Relaxed structures from a DFT study of Co(EtCp)2 adsorbed on α-cristobalite SiO2(101) with 4.9 single silanols per nm²

They can include metastable forms and reference structures, such as a clean host or a free molecule. Learned potentials proposed many of the starting structures, and made any amorphous part.

A slab (C14CoH34O64Si32, net moment 1 μB), relaxed in r2SCAN+rVV10 with the first 40 atoms held:
145
Lattice="12.8567 0 0 -2.0524 12.6918 0 0 0 32" pbc="T T F"
H 7.08 2.814 5
H 3.353 5.987 5
H -0.375 9.16 5
H 8.755 12.333 5
H 1.73 0.184 5.474
H 10.859 3.357 5.474
H 7.132 6.53 5.474
H 3.405 9.703 5.474
O 5.86 1.102 6.332
O 2.133 4.275 6.332
O 11.262 7.448 6.332
O 7.535 10.621 6.332
Si 6.589 2.542 6.355
Si 2.862 5.715 6.355
Si -0.866 8.888 6.355
Si 8.264 12.061 6.355
Si 2.254 0.294 6.843
O 9.267 0.518 6.773
Si 11.383 3.467 6.843
O 5.539 3.691 6.773
Si 7.656 6.64 6.843
O 1.812 6.864 6.773
Si 3.929 9.813 6.843
O 10.941 10.037 6.773
O 0 2.816 6.898
O 9.129 5.989 6.898
O 5.402 9.162 6.898
O 1.675 12.335 6.898
Si 5.232 0.017 7.345
O 2.383 1.84 7.29
Si 1.505 3.19 7.345
O 11.512 5.013 7.29
Si 10.634 6.363 7.345
O 7.785 8.186 7.29
Si 6.907 9.536 7.345
O 4.058 11.358 7.29
O 7.806 2.577 7.414
O 4.078 5.75 7.414
O 0.351 8.923 7.414
O 9.48 12.096 7.414
Si 1.649 8.069 7.84
Si 10.781 11.237 7.85
Si 9.103 1.717 7.855
O 10.407 2.671 7.865
Si 5.378 4.894 7.854
O 6.681 5.847 7.865
O 2.955 9.018 7.865
O -0.776 12.196 7.862
O 5.284 0.664 8.818
O 1.502 3.81 8.841
O 10.648 6.987 8.834
O 6.949 10.157 8.832
O 1.423 7.495 9.328
O 10.614 10.636 9.337
O 8.889 1.146 9.351
O 5.18 4.345 9.361
Si 4.61 0.388 10.249
O 1.778 11.662 10.194
O 0.049 2.175 10.297
Si 0.856 3.576 10.303
O 9.215 5.302 10.252
Si 9.996 6.723 10.285
O 5.527 8.478 10.261
Si 6.314 9.896 10.288
O 3.579 1.584 10.578
O 8.977 7.921 10.65
O 5.278 11.094 10.613
O -0.124 4.801 10.681
Si 1.959 7.703 10.834
Si 9.385 1.319 10.885
Si 5.657 4.514 10.9
Si -1.755 10.859 10.866
O 3.412 7.023 10.997
O 10.851 0.682 11.074
O 7.129 3.895 11.113
O -0.276 10.251 11.114
O 2.126 9.262 11.227
O -1.641 12.43 11.211
O 9.503 2.88 11.29
Si 1.27 10.629 11.34
O 5.758 0.389 11.389
Si 12.384 1.08 11.38
O 2.035 3.557 11.415
Si 8.675 4.262 11.377
O 5.761 6.063 11.358
O 11.153 6.723 11.412
Si 4.93 7.45 11.357
O 7.47 9.913 11.414
Si 3.356 2.686 11.741
O 8.34 0.534 11.843
O 4.609 3.705 11.829
Si -0.337 5.957 11.799
O 0.915 6.978 11.823
Si 8.805 9.066 11.793
O 10.057 10.088 11.819
Si 5.029 12.218 11.75
O 8.834 4.952 12.848
O 5.053 8.234 12.774
O 1.509 11.324 12.8
O 12.496 1.657 12.887
H 2.426 11.311 13.113
H 3.322 1.003 13.216
O 3.082 1.936 13.16
O 4.673 11.481 13.162
H 0.519 1.79 13.255
H 9.705 4.912 13.259
O -0.555 5.343 13.283
H 8.521 7.464 13.329
O 8.657 8.413 13.263
H 5.024 10.587 13.266
H 2.964 5.479 13.498
H 4.848 7.748 13.591
H 0.171 5.44 13.909
H 2.711 8.133 13.946
H 5.273 3.641 14.241
H 6.557 6.103 14.216
H 7.03 3.739 14.291
C 2.746 5.955 14.444
H 0.943 3.433 14.548
C 2.645 7.346 14.682
C 6.152 3.375 14.827
H 6.214 2.286 14.866
C 6.234 6.372 15.212
H 6.125 8.599 15.153
H 3.319 3.321 15.309
C 1.193 3.233 15.592
H 1.173 2.152 15.741
C 2.6 5.288 15.712
C 5.974 7.678 15.697
C 2.568 3.811 15.93
Co 4.208 6.588 15.853
C 2.368 7.542 16.081
H 0.411 3.678 16.211
C 6.078 3.967 16.227
C 5.913 5.454 16.258
H 2.235 8.5 16.562
C 2.279 6.278 16.694
H 5.265 3.505 16.795
H 6.996 3.724 16.776
H 2.814 3.594 16.974
C 5.587 7.579 17.08
C 5.575 6.22 17.428
H 2.106 6.082 17.742
H 5.331 8.41 17.719
H 5.292 5.802 18.383

A slab (C14CoH34O64Si32, net moment 1 μB), relaxed in r2SCAN+rVV10 with the first 40 atoms held:
145
Lattice="12.8567 0 0 -2.0524 12.6918 0 0 0 32" pbc="T T F"
H 7.08 2.814 5
H 3.353 5.987 5
H -0.375 9.16 5
H 8.755 12.333 5
H 1.73 0.184 5.474
H 10.859 3.357 5.474
H 7.132 6.53 5.474
H 3.405 9.703 5.474
O 5.86 1.102 6.332
O 2.133 4.275 6.332
O 11.262 7.448 6.332
O 7.535 10.621 6.332
Si 6.589 2.542 6.355
Si 2.862 5.715 6.355
Si -0.866 8.888 6.355
Si 8.264 12.061 6.355
Si 2.254 0.294 6.843
O 9.267 0.518 6.773
Si 11.383 3.467 6.843
O 5.539 3.691 6.773
Si 7.656 6.64 6.843
O 1.812 6.864 6.773
Si 3.929 9.813 6.843
O 10.941 10.037 6.773
O 0 2.816 6.898
O 9.129 5.989 6.898
O 5.402 9.162 6.898
O 1.675 12.335 6.898
Si 5.232 0.017 7.345
O 2.383 1.84 7.29
Si 1.505 3.19 7.345
O 11.512 5.013 7.29
Si 10.634 6.363 7.345
O 7.785 8.186 7.29
Si 6.907 9.536 7.345
O 4.058 11.358 7.29
O 7.806 2.577 7.414
O 4.078 5.75 7.414
O 0.351 8.923 7.414
O 9.48 12.096 7.414
Si 1.648 8.069 7.837
Si 9.104 1.718 7.855
O 10.408 2.672 7.865
Si 5.377 4.893 7.855
O 6.681 5.846 7.865
O 2.955 9.017 7.865
Si 10.781 11.237 7.851
O -0.775 12.196 7.862
O 5.277 0.661 8.821
O 1.506 3.816 8.837
O 10.661 6.982 8.835
O 6.947 10.155 8.835
O 1.405 7.492 9.318
O 10.614 10.639 9.34
O 8.901 1.145 9.353
O 5.178 4.34 9.363
O 9.208 5.303 10.242
O 1.78 11.658 10.203
Si 4.612 0.383 10.256
O 0.073 2.166 10.292
Si 0.865 3.576 10.3
Si 9.999 6.718 10.28
O 5.522 8.478 10.26
Si 6.311 9.894 10.291
O 3.58 1.575 10.6
O 8.985 7.924 10.629
O 5.28 11.092 10.625
O -0.123 4.791 10.682
Si 1.946 7.696 10.821
Si 9.395 1.324 10.887
Si 5.659 4.511 10.9
Si -1.756 10.853 10.871
O 3.401 7.014 10.957
O 10.863 0.696 11.09
O 7.133 3.901 11.114
O -0.277 10.245 11.118
O 2.123 9.252 11.219
O -1.643 12.422 11.226
O 9.507 2.885 11.291
Si 4.912 7.445 11.345
Si 1.271 10.619 11.345
O 5.764 0.388 11.391
Si 12.4 1.084 11.385
O 2.052 3.568 11.405
Si 8.68 4.267 11.376
O 5.747 6.061 11.355
O 11.141 6.709 11.424
O 7.468 9.909 11.419
O 8.351 0.536 11.842
Si 3.361 2.688 11.752
O 4.63 3.687 11.843
Si -0.345 5.944 11.804
O 0.899 6.975 11.807
Si 8.8 9.055 11.782
O 10.057 10.073 11.82
Si 5.036 12.222 11.758
O 8.859 4.96 12.842
O 5 8.223 12.767
O 1.512 11.301 12.81
O 12.537 1.681 12.885
H 3.005 5.501 12.984
H 2.43 11.292 13.118
H 0.571 1.83 13.22
O 3.053 1.958 13.176
O 8.6 8.362 13.232
O 4.678 11.507 13.179
H 3.31 1.032 13.255
H 9.703 4.821 13.288
O -0.576 5.338 13.288
H 8.766 7.416 13.293
H 5.077 10.643 13.345
H 4.852 7.696 13.57
H 0.195 5.207 13.852
C 2.745 5.753 14
H 2.721 7.991 14.006
H 6.077 4.403 14.264
H 6.576 7.045 14.369
C 2.607 7.056 14.535
H 2.462 3.731 14.939
C 2.418 4.806 15.041
C 5.906 5.046 15.116
H 6.455 9.288 15.116
C 6.153 6.447 15.162
H 4.7 9.3 15.349
Co 4.096 5.945 15.549
H 0.352 8.867 15.747
C 2.302 6.926 15.927
C 5.662 9.386 15.861
C 2.104 5.532 16.206
H 5.727 10.388 16.288
C 5.471 4.614 16.411
C 5.725 6.915 16.432
H 2.699 8.89 16.641
H 5.211 3.603 16.686
C 0.574 8.525 16.759
C 2.028 8.055 16.865
C 5.787 8.32 16.943
H -0.114 7.711 16.993
H 1.87 5.118 17.175
C 5.334 5.763 17.212
H 0.378 9.348 17.448
H 6.74 8.451 17.469
H 5.008 8.457 17.699
H 2.245 7.741 17.89
H 4.97 5.798 18.228

A slab (C14CoH34O64Si32, net moment 1 μB), relaxed in r2SCAN+rVV10 with the first 40 atoms held:
145
Lattice="12.8567 0 0 -2.0524 12.6918 0 0 0 32" pbc="T T F"
H 7.08 2.814 5
H 3.353 5.987 5
H -0.375 9.16 5
H 8.755 12.333 5
H 1.73 0.184 5.474
H 10.859 3.357 5.474
H 7.132 6.53 5.474
H 3.405 9.703 5.474
O 5.86 1.102 6.332
O 2.133 4.275 6.332
O 11.262 7.448 6.332
O 7.535 10.621 6.332
Si 6.589 2.542 6.355
Si 2.862 5.715 6.355
Si -0.866 8.888 6.355
Si 8.264 12.061 6.355
Si 2.254 0.294 6.843
O 9.267 0.518 6.773
Si 11.383 3.467 6.843
O 5.539 3.691 6.773
Si 7.656 6.64 6.843
O 1.812 6.864 6.773
Si 3.929 9.813 6.843
O 10.941 10.037 6.773
O 0 2.816 6.898
O 9.129 5.989 6.898
O 5.402 9.162 6.898
O 1.675 12.335 6.898
Si 5.232 0.017 7.345
O 2.383 1.84 7.29
Si 1.505 3.19 7.345
O 11.512 5.013 7.29
Si 10.634 6.363 7.345
O 7.785 8.186 7.29
Si 6.907 9.536 7.345
O 4.058 11.358 7.29
O 7.806 2.577 7.414
O 4.078 5.75 7.414
O 0.351 8.923 7.414
O 9.48 12.096 7.414
Si 9.109 1.721 7.849
O 10.407 2.679 7.862
Si 5.378 4.891 7.852
O 6.679 5.848 7.863
Si 1.649 8.064 7.852
O 2.952 9.019 7.864
Si 10.781 11.237 7.851
O -0.776 12.196 7.863
O 5.245 0.653 8.826
O 1.519 3.838 8.822
O 10.669 7.016 8.816
O 6.892 10.166 8.835
O 8.946 1.145 9.348
O 5.192 4.302 9.345
O 1.443 7.484 9.346
O 10.598 10.656 9.348
O 9.145 5.4 10.211
Si 9.963 6.797 10.242
Si 4.559 0.427 10.265
O 0.044 2.204 10.251
Si 0.84 3.616 10.262
O 5.42 8.568 10.313
Si 6.227 9.972 10.295
O 1.704 11.711 10.252
O 8.967 8.027 10.545
O 3.551 1.651 10.578
O -0.173 4.83 10.59
O 5.253 11.212 10.638
Si 9.393 1.41 10.881
Si 5.651 4.542 10.881
Si 1.913 7.703 10.881
Si 11.056 10.886 10.885
O 3.371 7.069 11.127
O 10.852 0.794 11.2
O 9.525 2.987 11.202
O 7.124 3.94 11.156
O 5.763 6.114 11.215
O 2.041 9.273 11.234
O -0.336 10.277 11.169
O -1.686 12.459 11.23
O 5.701 0.444 11.405
Si 12.412 1.151 11.387
O 1.998 3.631 11.393
Si 8.668 4.346 11.353
O 11.105 6.797 11.39
Si 4.909 7.473 11.402
O 7.405 9.974 11.409
Si 1.218 10.65 11.385
Si 3.324 2.767 11.732
Si -0.422 5.946 11.74
Si 8.731 9.109 11.728
O 8.307 0.68 11.822
O 4.595 3.76 11.829
O 0.843 6.947 11.836
O 9.984 10.129 11.832
Si 5.008 12.34 11.785
O 8.921 5.031 12.814
O -0.162 1.797 12.858
O 5.063 8.054 12.905
O 1.463 11.305 12.857
H 0.763 1.773 13.148
O 2.961 2.038 13.146
H 9.833 4.986 13.136
O 8.432 8.33 13.127
O -0.787 5.22 13.154
H 8.724 7.413 13.201
H 5.955 8.227 13.226
H 2.358 11.223 13.215
O 4.696 11.697 13.233
H 3.412 1.212 13.354
H -0.337 4.396 13.368
H 8.359 12.091 13.437
H -0.819 9.513 13.837
H 5.433 11.4 13.794
H 10.468 2.006 14.002
H 8.737 2.273 13.952
H -1.875 11.749 14.048
C 7.751 12.07 14.331
C 9.559 1.967 14.61
H 10.453 9.333 14.592
C -1.405 9.753 14.725
H 7.474 9.884 14.715
C -1.471 11.258 14.94
C 9.326 0.55 15.029
C 7.238 10.906 14.969
H -0.453 11.652 15.055
H 9.842 3.968 15.398
H -0.938 9.258 15.579
C 9.666 2.955 15.765
H 12.654 1.212 15.976
C 8.583 0.097 16.14
C 6.57 11.355 16.149
C 10.579 11.663 16.135
Co 8.507 12.05 16.234
H 10.485 2.685 16.433
H 8.748 2.98 16.354
C 12.347 0.335 16.53
H 8.118 0.714 16.893
H 6.118 10.72 16.897
H 9.999 9.743 17.092
C 10.005 10.822 17.107
C 11.651 0.323 17.761
C 9.332 11.649 18.067
H 11.289 1.18 18.307
H 8.77 11.292 18.918

A slab (C14CoH34O64Si32, net moment 1 μB), relaxed in r2SCAN+rVV10 with the first 40 atoms held:
145
Lattice="12.8567 0 0 -2.0524 12.6918 0 0 0 32" pbc="T T F"
H 7.08 2.814 5
H 3.353 5.987 5
H -0.375 9.16 5
H 8.755 12.333 5
H 1.73 0.184 5.474
H 10.859 3.357 5.474
H 7.132 6.53 5.474
H 3.405 9.703 5.474
O 5.86 1.102 6.332
O 2.133 4.275 6.332
O 11.262 7.448 6.332
O 7.535 10.621 6.332
Si 6.589 2.542 6.355
Si 2.862 5.715 6.355
Si -0.866 8.888 6.355
Si 8.264 12.061 6.355
Si 2.254 0.294 6.843
O 9.267 0.518 6.773
Si 11.383 3.467 6.843
O 5.539 3.691 6.773
Si 7.656 6.64 6.843
O 1.812 6.864 6.773
Si 3.929 9.813 6.843
O 10.941 10.037 6.773
O 0 2.816 6.898
O 9.129 5.989 6.898
O 5.402 9.162 6.898
O 1.675 12.335 6.898
Si 5.232 0.017 7.345
O 2.383 1.84 7.29
Si 1.505 3.19 7.345
O 11.512 5.013 7.29
Si 10.634 6.363 7.345
O 7.785 8.186 7.29
Si 6.907 9.536 7.345
O 4.058 11.358 7.29
O 7.806 2.577 7.414
O 4.078 5.75 7.414
O 0.351 8.923 7.414
O 9.48 12.096 7.414
Si 9.108 1.719 7.854
O 10.407 2.677 7.863
Si 5.379 4.893 7.852
O 6.679 5.85 7.862
Si 1.65 8.064 7.852
O 2.952 9.021 7.863
Si 10.778 11.236 7.852
O -0.775 12.191 7.864
O 5.222 0.647 8.835
O 1.515 3.845 8.814
O 10.66 7.021 8.815
O 6.932 10.179 8.823
O 1.465 7.474 9.345
O 10.567 10.654 9.344
O 8.938 1.149 9.359
O 5.206 4.321 9.354
O 0.057 2.187 10.239
O 9.162 5.381 10.201
Si 9.965 6.789 10.245
O 5.416 8.57 10.24
Si 4.561 0.45 10.296
Si 0.834 3.61 10.251
Si 6.24 9.964 10.257
O 1.707 11.735 10.313
O 3.578 1.684 10.638
O -0.193 4.817 10.572
O 8.952 8.002 10.57
O 5.254 11.202 10.572
Si 9.395 1.393 10.896
Si 5.658 4.571 10.89
Si 1.917 7.709 10.883
Si 11.039 10.871 10.878
O -0.355 10.241 11.115
O 10.861 0.796 11.198
O 9.502 2.969 11.233
O 7.125 3.966 11.188
O 5.782 6.146 11.225
O 3.388 7.107 11.165
O 2.032 9.28 11.223
O -1.69 12.439 11.229
O 5.74 0.459 11.408
Si 12.425 1.141 11.386
O 1.993 3.656 11.371
Si 8.68 4.348 11.36
O 11.114 6.795 11.385
Si 4.931 7.51 11.374
O 7.387 9.963 11.399
Si 1.18 10.643 11.397
Si -0.417 5.932 11.727
Si 8.715 9.102 11.737
Si 5.02 12.299 11.742
O 8.324 0.631 11.844
Si 3.319 2.82 11.774
O 4.592 3.82 11.842
O 0.854 6.927 11.824
O 9.977 10.106 11.835
O -0.143 1.805 12.844
O 8.961 5.059 12.804
O 5.179 8.18 12.842
O 1.329 11.229 12.9
H 9.872 4.989 13.128
O -0.777 5.2 13.14
O 8.369 8.347 13.14
H 0.775 1.771 13.155
O 2.919 2.178 13.202
H 6.091 8.139 13.163
H 5.023 10.633 13.245
H 2.222 11.409 13.212
O 4.733 11.548 13.158
H -0.351 4.356 13.329
H 8.744 7.468 13.273
H 6.673 2.151 13.686
H 3.597 1.784 13.782
H 10.393 2.077 13.901
H 5.459 5.223 13.954
H 8.851 2.868 14.276
H 7.081 4.721 14.369
C 5.947 2.229 14.484
C 9.725 2.378 14.708
H 5.279 0.111 14.767
C 6.07 4.819 14.772
H 8.861 0.413 14.902
C 5.153 1.156 15
C 5.555 3.46 15.12
H 10.256 3.119 15.312
C 9.313 1.176 15.544
H 6.496 6.763 15.629
C 6.063 5.808 15.931
H 10.209 0.714 15.978
C 4.396 1.701 16.076
C 4.607 3.123 16.11
H 5.048 6.006 16.28
Co 6.379 2.064 16.476
H 3.738 1.149 16.729
C 8.365 1.498 16.657
H 4.138 3.806 16.802
H 6.639 5.422 16.775
H 8.645 3.71 16.97
H 5.437 12.198 17.136
C 8.17 2.791 17.277
C 7.573 0.557 17.366
C 6.806 1.275 18.322
C 7.223 2.65 18.307
H 6.829 3.437 18.931
H 6.064 0.854 18.985

The free adsorbate (C14CoH18, net moment 1 μB), relaxed in r2SCAN+rVV10:
33
C14CoH18
Co -0.394 -0.371 0.612
C -2.325 0.494 0.416
C -1.533 0.76 -0.723
C -1.172 2.095 -1.293
C -1.239 3.236 -0.288
C -1.165 -0.514 -1.302
C -1.727 -1.548 -0.524
C -2.369 -0.925 0.592
H -2.733 1.225 1.096
H -1.842 2.311 -2.135
H -0.168 2.033 -1.723
H -0.595 3.035 0.57
H -0.923 4.176 -0.742
H -2.256 3.375 0.084
H -0.565 -0.634 -2.193
H -1.613 -2.608 -0.682
H -2.861 -1.442 1.402
C 1.165 -1.589 1.381
C 1.681 -0.621 0.495
C 2.481 -0.852 -0.748
C 2.3 -2.238 -1.352
C 1.333 0.679 1.026
C 0.63 0.506 2.239
C 0.443 -0.898 2.409
H 1.214 -2.659 1.259
H 2.216 -0.086 -1.484
H 3.542 -0.69 -0.52
H 1.247 -2.431 -1.57
H 2.646 -3.014 -0.668
H 2.867 -2.338 -2.278
H 1.598 1.621 0.567
H 0.22 1.284 2.862
H -0.1 -1.367 3.216
